Relaxed structures from a DFT study of a free-standing (011) film of 4 cation layers cut from monoclinic (P21/c) HfO2; bare

They can include metastable forms, forms that only their symmetry keeps from distorting, and reference structures, such as a clean host or a free molecule. Many lattices were held, and may come from another functional. Learned potentials proposed many of the starting structures, and made any amorphous part.

A film (8 Hf and 16 O atoms), relaxed in r2SCAN+rVV10:
24
Lattice="5.0868 0 0 0.8486 7.3276 0 0 0 20.1" pbc="T T F"
O 3.367 0.111 7.006
O 0.765 2.813 7.21
O 1.595 6.313 7.327
Hf 2.091 4.328 7.634
Hf 1.732 0.911 7.675
O 4.005 4.802 8.063
O 2.945 2.509 8.274
Hf 4.994 6.527 8.591
O 0.123 1.037 9.118
Hf 4.683 3.054 9.098
O 1.145 4.583 9.316
O 2.416 0.015 9.419
O 3.499 3.703 10.681
O 5.618 6.463 10.784
Hf 1.233 0.664 11.002
O 0.705 2.681 10.982
Hf 1.77 4.519 11.509
O 2.97 1.21 11.826
O 2.759 6.244 12.037
Hf 4.183 2.808 12.426
Hf 4.672 6.718 12.466
O 5.169 4.733 12.773
O 5.149 0.906 12.89
O 2.548 3.607 13.094
